Relaxed surfaces of LaRh3PtB (P6/mmm)

Miller indices refer to the conventional cell with roughly a = 5.5 Å, c = 7.4 Å. A slab's termination, or an adsorbate's site, needn't be the most stable one. Unless it was free, the lattice is the bulk crystal's, which may come from another functional.

A (0001) slab (2 B, 2 La, 2 Pt and 6 Rh atoms), relaxed in RPBE with the first 6 atoms held:
12
Lattice="5.5068 0 0 -2.7534 4.769 0 0 0 20.8845" pbc="T T F"
Rh 2.753 0 6.666
Rh -1.377 2.385 6.666
Rh 1.377 2.385 6.666
La 0 0 8.054
B 2.753 1.59 8.054
B 0 3.179 8.054
Rh 2.753 0 9.571
Rh -1.377 2.385 9.571
Rh 1.377 2.385 9.571
La 0 0 11.768
Pt 2.753 1.59 11.851
Pt 0 3.179 11.851

A (0001) slab (2 B, 2 La, 2 Pt and 6 Rh atoms), relaxed in RPBE with the first 6 atoms held:
12
Lattice="5.5068 0 0 -2.7534 4.769 0 0 0 20.8845" pbc="T T F"
La 0 0 6.628
Pt 2.753 1.59 6.559
Pt 0 3.179 6.559
Rh 2.753 0 8.846
Rh -1.377 2.385 8.846
Rh 1.377 2.385 8.846
B 2.753 1.59 10.3
B 0 3.179 10.3
La 0 0 10.576
Rh 2.753 0 11.72
Rh -1.377 2.385 11.72
Rh 1.377 2.385 11.72

A (0001) slab with O added as an adsorbate (2 B, 2 La, 1 O, 2 Pt and 6 Rh atoms), relaxed in RPBE with the first 6 atoms held:
13
Lattice="5.5068 0 0 -2.7534 4.769 0 0 0 20.8845" pbc="T T F"
Rh 2.753 0 6.666
Rh -1.377 2.385 6.666
Rh 1.377 2.385 6.666
La 0 0 8.054
B 2.753 1.59 8.054
B 0 3.179 8.054
Rh -1.336 2.313 9.511
Rh 1.455 2.235 9.66
Rh 0.09 4.627 9.66
Pt 2.836 1.654 11.843
Pt -0.097 3.141 11.843
La -0.029 0.05 11.986
O -0.994 1.723 13.158

A (0001) slab with O added as an adsorbate (2 B, 2 La, 1 O, 2 Pt and 6 Rh atoms), relaxed in RPBE with the first 6 atoms held:
13
Lattice="5.5068 0 0 -2.7534 4.769 0 0 0 20.8845" pbc="T T F"
La 0 0 6.628
Pt 2.753 1.59 6.559
Pt 0 3.179 6.559
Rh 2.753 0 8.846
Rh -1.377 2.385 8.846
Rh 1.377 2.385 8.846
B 2.753 1.589 10.254
B -0.001 3.179 10.285
La 2.752 4.768 10.509
Rh -1.373 2.387 11.809
Rh 1.368 2.387 11.81
Rh -0.003 4.76 11.81
O -0.002 3.178 13.078

A (0001) slab (2 B, 2 La, 2 Pt and 6 Rh atoms), relaxed in RPBE with the first 6 atoms held:
12
Lattice="5.5068 0 0 -2.7534 4.769 0 0 0 20.8845" pbc="T T F"
Rh 2.753 0 6.666
Rh -1.377 2.385 6.666
Rh 1.377 2.385 6.666
La 0 0 8.054
B 2.753 1.59 8.054
B 0 3.179 8.054
Rh -1.371 2.376 9.531
Rh 1.386 2.367 9.62
Rh 0.011 4.752 9.62
La -2.751 4.765 11.79
Pt 2.858 1.664 11.861
Pt -0.117 3.125 11.861

A (0001) slab with CO added as an adsorbate (2 B, 1 C, 2 La, 1 O, 2 Pt and 6 Rh atoms), relaxed in RPBE with the first 6 atoms held:
14
Lattice="5.5068 0 0 -2.7534 4.769 0 0 0 20.8845" pbc="T T F"
La 0 0 6.628
Pt 2.753 1.59 6.559
Pt 0 3.179 6.559
Rh 2.753 0 8.846
Rh -1.377 2.385 8.846
Rh 1.377 2.385 8.846
B 2.754 1.606 10.269
B 0.001 3.163 10.269
La 0.002 0 10.577
Rh -1.375 2.385 11.7
Rh 1.379 2.384 11.7
Rh 2.754 0 11.789
C 2.777 0 13.657
O 2.797 0 14.819

A (0001) slab with CO added as an adsorbate (2 B, 1 C, 2 La, 1 O, 2 Pt and 6 Rh atoms), relaxed in RPBE with the first 6 atoms held:
14
Lattice="5.5068 0 0 -2.7534 4.769 0 0 0 20.8845" pbc="T T F"
Rh 2.753 0 6.666
Rh -1.377 2.385 6.666
Rh 1.377 2.385 6.666
La 0 0 8.054
B 2.753 1.59 8.054
B 0 3.179 8.054
Rh 1.377 2.382 9.626
Rh 4.129 2.382 9.627
Rh 0 4.768 9.625
La 0.003 0.006 11.686
Pt 2.752 1.586 11.841
Pt 0.004 3.189 12.002
C -0.006 3.166 13.856
O -0.013 3.151 15.023

A (0001) slab with CO added as an adsorbate (2 B, 1 C, 2 La, 1 O, 2 Pt and 6 Rh atoms), relaxed in RPBE with the first 6 atoms held:
14
Lattice="5.5068 0 0 -2.7534 4.769 0 0 0 20.8845" pbc="T T F"
La 0 0 6.628
Pt 2.753 1.59 6.559
Pt 0 3.179 6.559
Rh 2.753 0 8.846
Rh -1.377 2.385 8.846
Rh 1.377 2.385 8.846
B 2.757 1.589 10.277
B -0.026 3.193 10.316
La -2.734 4.759 10.578
Rh 1.42 2.361 11.724
Rh -1.316 2.409 11.829
Rh 0.009 4.706 11.823
C -0.568 3.52 13.388
O -0.577 3.518 14.566

A (0001) slab (2 B, 2 La, 2 Pt and 6 Rh atoms), relaxed in RPBE with the first 6 atoms held:
12
Lattice="5.5068 0 0 -2.7534 4.769 0 0 0 20.8845" pbc="T T F"
Rh 2.753 0 6.666
Rh -1.377 2.385 6.666
Rh 1.377 2.385 6.666
La 0 0 8.054
B 2.753 1.59 8.054
B 0 3.179 8.054
Rh 2.754 0.001 9.532
Rh 1.377 2.385 9.533
Rh -1.376 2.385 9.732
La 5.504 0.002 11.82
Pt 2.406 1.389 11.873
Pt 0.344 3.378 11.872
